Relaxed structures from a DFT study of BuSH adsorbed on Mo(110), with half a layer of O in threefold hollows (2×1)

They can include metastable forms and reference structures, such as a clean host or a free molecule. Learned potentials proposed many of the starting structures, and made any amorphous part.

A slab (C4H10Mo64O8S), relaxed in r2SCAN+rVV10 with the first 32 atoms held:
87
Lattice="10.8912 0 0 -3.6304 10.2683 0 0 0 29" pbc="T T F"
Mo 0.908 1.284 5
Mo 3.63 1.284 5
Mo 6.353 1.284 5
Mo 9.076 1.284 5
Mo 0 3.851 5
Mo 2.723 3.851 5
Mo 5.446 3.851 5
Mo 8.168 3.851 5
Mo -0.908 6.418 5
Mo 1.815 6.418 5
Mo 4.538 6.418 5
Mo 7.261 6.418 5
Mo -1.815 8.985 5
Mo 0.908 8.985 5
Mo 3.63 8.985 5
Mo 6.353 8.985 5
Mo 0 0 7.223
Mo 2.723 0 7.223
Mo 5.446 0 7.223
Mo 8.168 0 7.223
Mo -0.908 2.567 7.223
Mo 1.815 2.567 7.223
Mo 4.538 2.567 7.223
Mo 7.261 2.567 7.223
Mo -1.815 5.134 7.223
Mo 0.908 5.134 7.223
Mo 3.63 5.134 7.223
Mo 6.353 5.134 7.223
Mo -2.723 7.701 7.223
Mo 0 7.701 7.223
Mo 2.723 7.701 7.223
Mo 5.446 7.701 7.223
Mo 3.608 1.3 9.429
Mo 9.057 1.297 9.428
Mo 2.703 3.864 9.429
Mo 8.158 3.869 9.441
Mo 1.798 6.433 9.424
Mo 7.258 6.421 9.442
Mo 0.892 9.01 9.423
Mo 6.333 9.002 9.423
Mo 0.897 1.292 9.488
Mo 6.35 1.293 9.481
Mo -0.02 3.873 9.495
Mo 5.441 3.857 9.483
Mo -0.904 6.431 9.482
Mo 4.535 6.424 9.479
Mo -1.822 8.995 9.478
Mo 3.623 8.992 9.482
Mo 5.33 0.079 11.629
Mo 10.777 0.08 11.633
Mo 4.414 2.637 11.63
Mo 9.867 2.645 11.631
Mo 3.501 5.216 11.627
Mo 2.617 7.779 11.624
Mo 8.059 7.79 11.603
Mo 1.824 2.531 11.702
Mo 7.261 2.523 11.687
Mo 0.92 5.103 11.691
Mo 6.343 5.101 11.674
Mo 0.019 7.667 11.675
Mo 5.454 7.668 11.679
Mo -0.894 10.237 11.697
Mo 4.553 10.235 11.692
Mo 8.941 5.174 11.76
O 1.297 0.901 12.824
O 6.747 0.901 12.814
O 0.397 3.473 12.824
O 5.829 3.458 12.818
O 4.942 6.038 12.813
O -1.404 8.603 12.812
O 4.032 8.609 12.813
O -0.399 6.09 12.858
H 7.065 7.637 13.95
S 8.292 4.966 14.257
H 6.973 4.737 14.439
H 6.166 9.96 14.396
H -1.527 6.974 14.81
C 7.269 7.487 15.027
C 8.437 6.54 15.189
H -2.45 9.271 15.192
H 6.351 7.045 15.432
C 6.372 9.806 15.463
C 7.541 8.85 15.651
H 10.214 0.517 15.895
H 5.455 9.418 15.911
H 8.585 6.256 16.233
H 7.757 8.726 16.719

A slab (C4H10Mo64O8S), relaxed in r2SCAN+rVV10 with the first 32 atoms held:
87
Lattice="10.8912 0 0 -3.6304 10.2683 0 0 0 29" pbc="T T F"
Mo 0.908 1.284 5
Mo 3.63 1.284 5
Mo 6.353 1.284 5
Mo 9.076 1.284 5
Mo 0 3.851 5
Mo 2.723 3.851 5
Mo 5.446 3.851 5
Mo 8.168 3.851 5
Mo -0.908 6.418 5
Mo 1.815 6.418 5
Mo 4.538 6.418 5
Mo 7.261 6.418 5
Mo -1.815 8.985 5
Mo 0.908 8.985 5
Mo 3.63 8.985 5
Mo 6.353 8.985 5
Mo 0 0 7.223
Mo 2.723 0 7.223
Mo 5.446 0 7.223
Mo 8.168 0 7.223
Mo -0.908 2.567 7.223
Mo 1.815 2.567 7.223
Mo 4.538 2.567 7.223
Mo 7.261 2.567 7.223
Mo -1.815 5.134 7.223
Mo 0.908 5.134 7.223
Mo 3.63 5.134 7.223
Mo 6.353 5.134 7.223
Mo -2.723 7.701 7.223
Mo 0 7.701 7.223
Mo 2.723 7.701 7.223
Mo 5.446 7.701 7.223
Mo 3.608 1.3 9.429
Mo 9.057 1.296 9.428
Mo 2.703 3.864 9.429
Mo 8.158 3.869 9.441
Mo 1.798 6.433 9.424
Mo 7.259 6.421 9.442
Mo 0.892 9.01 9.422
Mo 6.333 9.001 9.423
Mo 0.897 1.292 9.488
Mo 6.35 1.293 9.481
Mo -0.019 3.872 9.495
Mo 5.441 3.857 9.483
Mo -0.903 6.431 9.481
Mo 4.535 6.424 9.479
Mo -1.822 8.995 9.478
Mo 3.624 8.992 9.482
Mo 5.33 0.079 11.629
Mo 10.778 0.079 11.633
Mo 4.414 2.637 11.63
Mo 9.868 2.644 11.631
Mo 3.502 5.216 11.627
Mo 2.618 7.779 11.624
Mo 8.06 7.789 11.604
Mo 1.825 2.531 11.702
Mo 7.261 2.523 11.687
Mo 0.921 5.102 11.691
Mo 6.344 5.101 11.675
Mo 0.02 7.667 11.675
Mo 5.455 7.668 11.68
Mo -0.894 10.236 11.697
Mo 4.554 10.235 11.693
Mo 8.942 5.173 11.759
O 1.298 0.901 12.824
O 6.747 0.901 12.814
O 0.397 3.473 12.824
O 5.829 3.458 12.818
O 4.943 6.039 12.814
O -1.402 8.603 12.811
O 4.032 8.609 12.813
O -0.398 6.089 12.857
H 7.091 7.622 13.969
S 8.302 4.947 14.258
H 6.982 4.728 14.441
H 6.209 9.944 14.429
H -1.495 6.94 14.817
C 7.306 7.473 15.044
C 8.466 6.513 15.197
H -2.391 9.244 15.184
H 6.389 7.043 15.463
C 6.442 9.802 15.491
C 7.604 8.835 15.66
H 10.307 0.515 15.904
H 5.533 9.431 15.97
H 8.615 6.222 16.238
H -3.053 8.711 16.724

A slab (C4H10Mo64O8S), relaxed in r2SCAN+rVV10 with the first 32 atoms held:
87
Lattice="10.8912 0 0 -3.6304 10.2683 0 0 0 29" pbc="T T F"
Mo 0.908 1.284 5
Mo 3.63 1.284 5
Mo 6.353 1.284 5
Mo 9.076 1.284 5
Mo 0 3.851 5
Mo 2.723 3.851 5
Mo 5.446 3.851 5
Mo 8.168 3.851 5
Mo -0.908 6.418 5
Mo 1.815 6.418 5
Mo 4.538 6.418 5
Mo 7.261 6.418 5
Mo -1.815 8.985 5
Mo 0.908 8.985 5
Mo 3.63 8.985 5
Mo 6.353 8.985 5
Mo 0 0 7.223
Mo 2.723 0 7.223
Mo 5.446 0 7.223
Mo 8.168 0 7.223
Mo -0.908 2.567 7.223
Mo 1.815 2.567 7.223
Mo 4.538 2.567 7.223
Mo 7.261 2.567 7.223
Mo -1.815 5.134 7.223
Mo 0.908 5.134 7.223
Mo 3.63 5.134 7.223
Mo 6.353 5.134 7.223
Mo -2.723 7.701 7.223
Mo 0 7.701 7.223
Mo 2.723 7.701 7.223
Mo 5.446 7.701 7.223
Mo 3.61 1.298 9.43
Mo 9.059 1.296 9.429
Mo 2.703 3.863 9.426
Mo 8.157 3.869 9.437
Mo 1.798 6.434 9.423
Mo 7.26 6.424 9.442
Mo 0.89 9.01 9.425
Mo 6.333 8.999 9.426
Mo 0.897 1.29 9.488
Mo 6.348 1.291 9.48
Mo -0.019 3.871 9.493
Mo 5.437 3.856 9.478
Mo -0.905 6.431 9.483
Mo 4.533 6.425 9.478
Mo -1.823 8.996 9.482
Mo 3.625 8.993 9.483
Mo 5.33 0.076 11.631
Mo 10.779 0.072 11.639
Mo 4.412 2.644 11.63
Mo 9.862 2.655 11.629
Mo 3.504 5.216 11.628
Mo 2.619 7.78 11.621
Mo 8.06 7.79 11.614
Mo 1.827 2.531 11.697
Mo 7.257 2.527 11.678
Mo 0.922 5.106 11.683
Mo 6.331 5.094 11.655
Mo 0.016 7.667 11.679
Mo 5.462 7.667 11.693
Mo -0.893 10.237 11.702
Mo 4.555 10.232 11.692
Mo 8.936 5.162 11.77
O 1.291 0.907 12.823
O 6.75 0.901 12.811
O 0.416 3.477 12.826
O 5.842 3.464 12.818
O 4.942 6.036 12.813
O -1.413 8.608 12.809
O 4.028 8.609 12.812
O -0.389 6.086 12.859
H 8.905 2.509 14.039
S 8.231 5.335 14.253
H 7.09 4.635 14.443
H 9.652 0.146 14.479
H -0.555 4.477 14.85
C 9.029 2.765 15.107
H 0.175 2.107 15.17
C 9.343 4.24 15.233
C 9.8 0.402 15.535
H 8.062 2.538 15.571
C 10.128 1.881 15.686
H 6.978 10.042 15.911
H 8.88 0.137 16.06
H -1.621 4.587 16.265
H -0.613 2.126 16.744

A slab (C4H10Mo64O8S), relaxed in r2SCAN+rVV10 with the first 32 atoms held:
87
Lattice="10.8912 0 0 -3.6304 10.2683 0 0 0 29" pbc="T T F"
Mo 0.908 1.284 5
Mo 3.63 1.284 5
Mo 6.353 1.284 5
Mo 9.076 1.284 5
Mo 0 3.851 5
Mo 2.723 3.851 5
Mo 5.446 3.851 5
Mo 8.168 3.851 5
Mo -0.908 6.418 5
Mo 1.815 6.418 5
Mo 4.538 6.418 5
Mo 7.261 6.418 5
Mo -1.815 8.985 5
Mo 0.908 8.985 5
Mo 3.63 8.985 5
Mo 6.353 8.985 5
Mo 0 0 7.223
Mo 2.723 0 7.223
Mo 5.446 0 7.223
Mo 8.168 0 7.223
Mo -0.908 2.567 7.223
Mo 1.815 2.567 7.223
Mo 4.538 2.567 7.223
Mo 7.261 2.567 7.223
Mo -1.815 5.134 7.223
Mo 0.908 5.134 7.223
Mo 3.63 5.134 7.223
Mo 6.353 5.134 7.223
Mo -2.723 7.701 7.223
Mo 0 7.701 7.223
Mo 2.723 7.701 7.223
Mo 5.446 7.701 7.223
Mo 3.614 1.3 9.432
Mo 9.05 1.288 9.421
Mo 8.15 3.859 9.414
Mo 7.247 6.433 9.421
Mo 0.887 9.001 9.425
Mo 6.338 9.012 9.423
Mo 0.907 1.294 9.479
Mo 6.343 1.29 9.486
Mo -0.016 3.852 9.469
Mo 2.698 3.877 9.455
Mo 5.429 3.869 9.492
Mo -0.904 6.418 9.483
Mo 1.805 6.416 9.463
Mo 4.548 6.434 9.479
Mo -1.821 8.995 9.48
Mo 3.621 8.993 9.48
Mo 5.337 0.077 11.641
Mo 10.78 0.078 11.633
Mo 9.861 2.647 11.599
Mo 4.434 2.651 11.638
Mo 8.971 5.218 11.618
Mo 2.618 7.814 11.608
Mo 8.07 7.79 11.616
Mo 1.805 2.53 11.686
Mo 7.277 2.528 11.689
Mo 6.393 5.104 11.681
Mo 3.561 5.183 11.731
Mo 0.008 7.682 11.696
Mo 5.468 7.667 11.677
Mo -0.889 10.248 11.694
Mo 4.555 10.234 11.7
Mo 0.926 5.138 11.784
O 1.306 0.909 12.818
O 6.745 0.906 12.825
O 0.339 3.405 12.826
O 5.874 3.477 12.818
O -0.571 6.072 12.831
O -1.417 8.63 12.813
O 4.048 8.598 12.82
O 5.076 6.077 12.85
S 2.344 5.269 13.852
H 3.758 2.667 14.481
H 2.461 6.403 14.577
H 1.406 3.369 14.886
H 4.955 4.775 15.021
H 6.204 2.602 15.223
C 2.239 4.002 15.195
C 3.521 3.224 15.399
C 4.721 4.06 15.816
C 5.943 3.197 16.1
H 1.948 4.573 16.079
H 3.308 2.459 16.157
H 6.808 3.811 16.357
H 4.459 4.648 16.705
H 5.758 2.513 16.932

A slab (C4H10Mo64O8S), relaxed in r2SCAN+rVV10 with the first 32 atoms held:
87
Lattice="10.8912 0 0 -3.6304 10.2683 0 0 0 29" pbc="T T F"
Mo 0.908 1.284 5
Mo 3.63 1.284 5
Mo 6.353 1.284 5
Mo 9.076 1.284 5
Mo 0 3.851 5
Mo 2.723 3.851 5
Mo 5.446 3.851 5
Mo 8.168 3.851 5
Mo -0.908 6.418 5
Mo 1.815 6.418 5
Mo 4.538 6.418 5
Mo 7.261 6.418 5
Mo -1.815 8.985 5
Mo 0.908 8.985 5
Mo 3.63 8.985 5
Mo 6.353 8.985 5
Mo 0 0 7.223
Mo 2.723 0 7.223
Mo 5.446 0 7.223
Mo 8.168 0 7.223
Mo -0.908 2.567 7.223
Mo 1.815 2.567 7.223
Mo 4.538 2.567 7.223
Mo 7.261 2.567 7.223
Mo -1.815 5.134 7.223
Mo 0.908 5.134 7.223
Mo 3.63 5.134 7.223
Mo 6.353 5.134 7.223
Mo -2.723 7.701 7.223
Mo 0 7.701 7.223
Mo 2.723 7.701 7.223
Mo 5.446 7.701 7.223
Mo 9.06 1.294 9.403
Mo 8.153 3.864 9.412
Mo 1.807 6.433 9.437
Mo 7.242 6.438 9.42
Mo 0.888 9.006 9.43
Mo 6.332 9.004 9.416
Mo 0.894 1.28 9.463
Mo 3.607 1.298 9.454
Mo 6.34 1.293 9.486
Mo 0.004 3.853 9.473
Mo 2.721 3.859 9.474
Mo 5.427 3.873 9.507
Mo -0.92 6.431 9.472
Mo 4.536 6.435 9.477
Mo -1.823 8.992 9.479
Mo 3.627 8.997 9.476
Mo 10.778 0.095 11.61
Mo 9.875 2.648 11.597
Mo 8.945 5.228 11.611
Mo 2.597 7.788 11.637
Mo 8.055 7.784 11.628
Mo 5.343 0.088 11.65
Mo 7.304 2.527 11.671
Mo 4.493 2.605 11.72
Mo 0.838 5.122 11.662
Mo 6.366 5.103 11.675
Mo -0.002 7.695 11.688
Mo 5.455 7.661 11.674
Mo 4.552 10.222 11.684
Mo -0.907 10.252 11.703
Mo 1.804 2.553 11.751
Mo 3.487 5.209 11.753
O 1.273 0.865 12.835
O 6.766 0.902 12.818
O 0.307 3.494 12.809
O 6.01 3.476 12.85
O -0.542 6.076 12.807
H 2.336 6.205 12.8
O -1.438 8.622 12.81
O 4.044 8.614 12.812
O 5.069 6.082 12.857
S 3.24 3.521 13.534
H 5.071 3.111 15.003
C 4.047 3.433 15.194
H 4.439 5.537 15.211
H 3.504 2.66 15.741
C 3.984 4.791 15.868
H 2.939 5.086 16.011
H 5.748 4.464 17.053
C 4.71 4.775 17.211
H 5.148 6.896 17.253
H 4.256 4.023 17.866
C 4.678 6.14 17.884
H 3.65 6.459 18.073
H 5.205 6.125 18.839

A slab (C4H10Mo64O8S), relaxed in r2SCAN+rVV10 with the first 32 atoms held:
87
Lattice="10.8912 0 0 -3.6304 10.2683 0 0 0 29" pbc="T T F"
Mo 0.908 1.284 5
Mo 3.63 1.284 5
Mo 6.353 1.284 5
Mo 9.076 1.284 5
Mo 0 3.851 5
Mo 2.723 3.851 5
Mo 5.446 3.851 5
Mo 8.168 3.851 5
Mo -0.908 6.418 5
Mo 1.815 6.418 5
Mo 4.538 6.418 5
Mo 7.261 6.418 5
Mo -1.815 8.985 5
Mo 0.908 8.985 5
Mo 3.63 8.985 5
Mo 6.353 8.985 5
Mo 0 0 7.223
Mo 2.723 0 7.223
Mo 5.446 0 7.223
Mo 8.168 0 7.223
Mo -0.908 2.567 7.223
Mo 1.815 2.567 7.223
Mo 4.538 2.567 7.223
Mo 7.261 2.567 7.223
Mo -1.815 5.134 7.223
Mo 0.908 5.134 7.223
Mo 3.63 5.134 7.223
Mo 6.353 5.134 7.223
Mo -2.723 7.701 7.223
Mo 0 7.701 7.223
Mo 2.723 7.701 7.223
Mo 5.446 7.701 7.223
Mo 9.059 1.294 9.404
Mo 8.152 3.864 9.413
Mo 1.806 6.434 9.434
Mo 7.241 6.438 9.42
Mo 0.887 9.007 9.43
Mo 6.332 9.005 9.417
Mo 0.893 1.279 9.461
Mo 3.606 1.299 9.457
Mo 6.34 1.293 9.488
Mo 0.003 3.853 9.472
Mo 2.723 3.856 9.472
Mo 5.426 3.873 9.51
Mo -0.921 6.431 9.473
Mo 4.538 6.438 9.47
Mo -1.824 8.993 9.481
Mo 3.627 8.997 9.476
Mo 10.779 0.095 11.61
Mo 9.874 2.649 11.596
Mo 8.943 5.229 11.613
Mo 2.595 7.788 11.635
Mo 8.054 7.784 11.629
Mo 5.346 0.087 11.653
Mo 7.309 2.526 11.674
Mo 1.799 2.562 11.749
Mo 4.513 2.595 11.73
Mo 0.831 5.13 11.654
Mo 6.365 5.101 11.678
Mo 3.479 5.206 11.74
Mo -0.004 7.7 11.691
Mo 5.451 7.654 11.673
Mo 4.555 10.218 11.685
Mo -0.909 10.258 11.704
O 1.275 0.872 12.836
O 6.774 0.898 12.82
O 0.304 3.5 12.808
O -0.542 6.079 12.812
H 2.339 6.2 12.791
O -1.441 8.624 12.812
O 4.04 8.609 12.813
O 6.021 3.477 12.86
O 5.064 6.072 12.859
S 3.241 3.538 13.494
H 1.364 4.974 14.81
H 3.748 5.956 15.007
H 1.748 7.425 15.146
H 4.891 3.75 15.179
C 3.805 3.833 15.229
C 3.326 5.202 15.677
C 1.809 5.346 15.741
H 3.388 3.013 15.817
C 1.377 6.789 15.956
H 0.291 6.88 15.977
H 1.412 4.705 16.536
H 3.76 5.389 16.667
H 1.773 7.189 16.893

A slab (C4H10Mo64O8S), relaxed in r2SCAN+rVV10 with the first 32 atoms held:
87
Lattice="10.8912 0 0 -3.6304 10.2683 0 0 0 29" pbc="T T F"
Mo 0.908 1.284 5
Mo 3.63 1.284 5
Mo 6.353 1.284 5
Mo 9.076 1.284 5
Mo 0 3.851 5
Mo 2.723 3.851 5
Mo 5.446 3.851 5
Mo 8.168 3.851 5
Mo -0.908 6.418 5
Mo 1.815 6.418 5
Mo 4.538 6.418 5
Mo 7.261 6.418 5
Mo -1.815 8.985 5
Mo 0.908 8.985 5
Mo 3.63 8.985 5
Mo 6.353 8.985 5
Mo 0 0 7.223
Mo 2.723 0 7.223
Mo 5.446 0 7.223
Mo 8.168 0 7.223
Mo -0.908 2.567 7.223
Mo 1.815 2.567 7.223
Mo 4.538 2.567 7.223
Mo 7.261 2.567 7.223
Mo -1.815 5.134 7.223
Mo 0.908 5.134 7.223
Mo 3.63 5.134 7.223
Mo 6.353 5.134 7.223
Mo -2.723 7.701 7.223
Mo 0 7.701 7.223
Mo 2.723 7.701 7.223
Mo 5.446 7.701 7.223
Mo 9.06 1.296 9.412
Mo 2.714 3.865 9.437
Mo 8.149 3.871 9.42
Mo 1.795 6.439 9.43
Mo 7.24 6.437 9.417
Mo 6.337 8.995 9.403
Mo 0.912 1.286 9.473
Mo 3.629 1.292 9.473
Mo 6.334 1.306 9.508
Mo -0.013 3.864 9.472
Mo 5.444 3.869 9.476
Mo -0.916 6.425 9.48
Mo 4.535 6.43 9.476
Mo -1.828 8.981 9.464
Mo 0.884 8.999 9.454
Mo 3.617 8.994 9.487
Mo 10.781 0.08 11.596
Mo 9.851 2.66 11.611
Mo 3.504 5.221 11.637
Mo 8.962 5.216 11.628
Mo 8.054 7.794 11.61
Mo 5.404 0.035 11.723
Mo 7.272 2.536 11.677
Mo 1.743 2.556 11.66
Mo 0.905 5.128 11.688
Mo 6.361 5.09 11.675
Mo 0 7.686 11.702
Mo 5.46 7.653 11.684
Mo 2.62 7.789 11.651
Mo 4.582 10.227 11.671
Mo 4.392 2.642 11.752
Mo -0.921 10.256 11.75
O 1.214 0.928 12.808
O 0.365 3.509 12.807
H 3.243 3.638 12.8
O 4.95 6.045 12.814
O -0.531 6.055 12.81
O -1.45 8.568 12.834
O 4.045 8.602 12.818
O 6.92 0.908 12.851
O 5.974 3.511 12.861
S 4.151 0.965 13.528
H 5.993 0.844 15.021
C 4.927 0.985 15.202
H 4.97 3.124 15.268
H 4.518 0.119 15.726
C 4.618 2.299 15.895
H 3.536 2.416 16.002
H 6.368 2.247 17.144
C 5.287 2.371 17.266
H 5.347 4.534 17.37
H 4.946 1.535 17.884
C 4.994 3.691 17.967
H 3.921 3.822 18.122
H 5.482 3.739 18.941

A slab (C4H10Mo64O8S), relaxed in rev-vdW-DF2 with the first 32 atoms held:
87
Lattice="10.9054 0 0 -3.6351 10.2817 0 0 0 29.0377" pbc="T T F"
Mo 0.909 1.286 5.007
Mo 3.635 1.286 5.007
Mo 6.361 1.286 5.007
Mo 9.088 1.286 5.007
Mo 0 3.856 5.007
Mo 2.727 3.856 5.007
Mo 5.453 3.856 5.007
Mo 8.179 3.856 5.007
Mo -0.909 6.426 5.007
Mo 1.817 6.426 5.007
Mo 4.544 6.426 5.007
Mo 7.27 6.426 5.007
Mo -1.817 8.997 5.007
Mo 0.909 8.997 5.007
Mo 3.635 8.997 5.007
Mo 6.361 8.997 5.007
Mo 0 0 7.232
Mo 2.727 0 7.232
Mo 5.453 0 7.232
Mo 8.179 0 7.232
Mo -0.909 2.57 7.232
Mo 1.817 2.57 7.232
Mo 4.544 2.57 7.232
Mo 7.27 2.57 7.232
Mo -1.817 5.141 7.232
Mo 0.909 5.141 7.232
Mo 3.635 5.141 7.232
Mo 6.361 5.141 7.232
Mo -2.727 7.711 7.232
Mo 0 7.711 7.232
Mo 2.727 7.711 7.232
Mo 5.453 7.711 7.232
Mo 3.612 1.302 9.44
Mo 9.067 1.299 9.44
Mo 2.704 3.869 9.439
Mo 1.799 6.442 9.435
Mo 0.891 9.024 9.433
Mo 6.34 9.014 9.435
Mo 0.896 1.294 9.5
Mo 6.357 1.295 9.493
Mo -0.021 3.877 9.506
Mo 5.446 3.862 9.495
Mo 8.167 3.875 9.453
Mo -0.907 6.439 9.493
Mo 4.539 6.433 9.49
Mo 7.267 6.431 9.453
Mo -1.826 9.008 9.49
Mo 3.627 9.004 9.494
Mo 5.334 0.086 11.645
Mo 10.787 0.086 11.649
Mo 4.416 2.648 11.645
Mo 9.877 2.654 11.647
Mo 3.502 5.228 11.643
Mo 2.617 7.799 11.638
Mo 8.068 7.802 11.623
Mo 1.819 2.542 11.711
Mo 7.262 2.534 11.697
Mo 0.913 5.116 11.7
Mo 6.34 5.112 11.683
Mo 0.011 7.686 11.684
Mo 5.454 7.685 11.691
Mo -0.904 10.257 11.707
Mo 4.552 10.255 11.704
Mo 8.945 5.187 11.778
O 1.302 0.907 12.847
O 6.759 0.906 12.839
O 0.403 3.481 12.848
O 5.839 3.47 12.843
O 4.948 6.051 12.837
O -1.404 8.62 12.835
O 4.04 8.624 12.836
O -0.396 6.105 12.878
H 7.116 7.592 14.016
S 8.366 4.905 14.291
H 7.039 4.658 14.475
H 6.191 9.921 14.518
H -1.481 6.924 14.887
C 7.312 7.421 15.099
C 8.489 6.476 15.253
H -2.43 9.22 15.318
H 6.388 6.96 15.491
C 6.389 9.731 15.588
C 7.567 8.776 15.76
H 5.464 9.318 16.019
H 10.225 0.422 16.06
H 8.633 6.171 16.3
H 7.777 8.626 16.834

A slab (C4H10Mo64O8S), relaxed in vdW-DF2 with the first 32 atoms held:
87
Lattice="11.1831 0 0 -3.7277 10.5435 0 0 0 29.7772" pbc="T T F"
Mo 0.932 1.318 5.134
Mo 3.727 1.318 5.134
Mo 6.523 1.318 5.134
Mo 9.319 1.318 5.134
Mo 0 3.954 5.134
Mo 2.796 3.954 5.134
Mo 5.592 3.954 5.134
Mo 8.387 3.954 5.134
Mo -0.932 6.59 5.134
Mo 1.864 6.59 5.134
Mo 4.66 6.59 5.134
Mo 7.456 6.59 5.134
Mo -1.864 9.226 5.134
Mo 0.932 9.226 5.134
Mo 3.727 9.226 5.134
Mo 6.523 9.226 5.134
Mo 0 0 7.417
Mo 2.796 0 7.417
Mo 5.592 0 7.417
Mo 8.387 0 7.417
Mo -0.932 2.636 7.417
Mo 1.864 2.636 7.417
Mo 4.66 2.636 7.417
Mo 7.456 2.636 7.417
Mo -1.864 5.272 7.417
Mo 0.932 5.272 7.417
Mo 3.727 5.272 7.417
Mo 6.523 5.272 7.417
Mo -2.796 7.907 7.417
Mo 0 7.907 7.417
Mo 2.796 7.907 7.417
Mo 5.592 7.907 7.417
Mo 0.923 1.325 9.745
Mo 3.704 1.337 9.683
Mo 6.523 1.328 9.736
Mo 9.298 1.331 9.68
Mo -0.017 3.976 9.748
Mo 2.773 3.968 9.681
Mo 5.588 3.96 9.738
Mo 8.375 3.977 9.695
Mo -0.928 6.6 9.742
Mo 1.846 6.608 9.676
Mo 4.657 6.597 9.733
Mo 7.454 6.595 9.693
Mo -1.868 9.238 9.734
Mo 3.722 9.233 9.738
Mo 6.501 9.244 9.674
Mo 0.913 9.254 9.673
Mo 5.453 0.082 11.943
Mo 11.049 0.079 11.948
Mo 4.513 2.714 11.947
Mo 10.109 2.719 11.939
Mo 3.576 5.356 11.942
Mo 2.669 7.997 11.935
Mo 8.256 7.998 11.915
Mo 1.884 2.591 12.016
Mo 7.464 2.581 11.998
Mo 0.956 5.234 12.001
Mo 6.519 5.223 11.981
Mo 0.031 7.87 11.987
Mo 5.615 7.865 11.993
Mo -0.907 10.504 12.014
Mo 4.688 10.501 12.009
Mo 9.148 5.303 12.089
O 1.326 0.915 13.146
O 6.926 0.914 13.136
O 5.992 3.548 13.141
O 0.41 3.558 13.14
O 5.075 6.19 13.13
O -1.45 8.824 13.132
O 4.143 8.829 13.135
O -0.413 6.253 13.169
H 7.339 7.617 14.569
S 8.689 4.942 14.8
H 7.372 4.705 15.009
H 6.342 9.946 15.098
H -1.469 7.026 15.315
C 7.598 7.478 15.627
C 8.822 6.565 15.739
H -2.48 9.331 15.754
H 6.727 7 16.091
C 6.618 9.787 16.145
C 7.849 8.865 16.257
H 10.548 0.221 16.586
H 5.75 9.355 16.65
H -2.159 6.288 16.774
H -3.059 8.743 17.311

A slab (C4H10Mo64O8S), relaxed in rev-vdW-DF2 with the first 32 atoms held:
87
Lattice="10.9054 0 0 -3.6351 10.2817 0 0 0 29.0377" pbc="T T F"
Mo 0.909 1.286 5.007
Mo 3.635 1.286 5.007
Mo 6.361 1.286 5.007
Mo 9.088 1.286 5.007
Mo 0 3.856 5.007
Mo 2.727 3.856 5.007
Mo 5.453 3.856 5.007
Mo 8.179 3.856 5.007
Mo -0.909 6.426 5.007
Mo 1.817 6.426 5.007
Mo 4.544 6.426 5.007
Mo 7.27 6.426 5.007
Mo -1.817 8.997 5.007
Mo 0.909 8.997 5.007
Mo 3.635 8.997 5.007
Mo 6.361 8.997 5.007
Mo 0 0 7.232
Mo 2.727 0 7.232
Mo 5.453 0 7.232
Mo 8.179 0 7.232
Mo -0.909 2.57 7.232
Mo 1.817 2.57 7.232
Mo 4.544 2.57 7.232
Mo 7.27 2.57 7.232
Mo -1.817 5.141 7.232
Mo 0.909 5.141 7.232
Mo 3.635 5.141 7.232
Mo 6.361 5.141 7.232
Mo -2.727 7.711 7.232
Mo 0 7.711 7.232
Mo 2.727 7.711 7.232
Mo 5.453 7.711 7.232
Mo 9.069 1.296 9.416
Mo 8.16 3.87 9.424
Mo 1.808 6.443 9.446
Mo 7.249 6.448 9.432
Mo 0.887 9.021 9.441
Mo 6.338 9.018 9.427
Mo 0.894 1.282 9.473
Mo 3.608 1.301 9.467
Mo 6.346 1.295 9.5
Mo 0.003 3.857 9.482
Mo 2.725 3.863 9.483
Mo 5.431 3.879 9.519
Mo -0.922 6.44 9.485
Mo 4.542 6.445 9.482
Mo -1.827 9.005 9.494
Mo 3.63 9.009 9.488
Mo 10.79 0.1 11.626
Mo 9.884 2.663 11.612
Mo 8.95 5.244 11.629
Mo 2.594 7.807 11.649
Mo 8.058 7.805 11.644
Mo 5.348 0.094 11.672
Mo 7.313 2.536 11.685
Mo 4.517 2.601 11.737
Mo 0.825 5.143 11.667
Mo 6.363 5.113 11.688
Mo -0.013 7.716 11.701
Mo 5.448 7.671 11.683
Mo 4.553 10.238 11.694
Mo -0.918 10.277 11.716
Mo 1.792 2.572 11.763
Mo 3.486 5.215 11.758
O 6.79 0.904 12.844
O 0.308 3.509 12.837
O -0.543 6.09 12.836
H 2.321 6.201 12.805
O -1.44 8.639 12.836
O 4.05 8.625 12.837
O 1.277 0.879 12.861
O 6.028 3.485 12.882
O 5.068 6.088 12.882
S 3.244 3.537 13.513
H 1.446 5.017 14.908
H 3.884 5.89 15.1
H 4.937 3.618 15.193
C 3.849 3.751 15.261
H 1.94 7.449 15.336
H 3.397 2.924 15.829
C 3.435 5.128 15.759
C 1.923 5.336 15.852
C 1.552 6.79 16.131
H 0.462 6.924 16.174
H 1.507 4.676 16.634
H 3.896 5.268 16.754
H 1.977 7.139 17.085
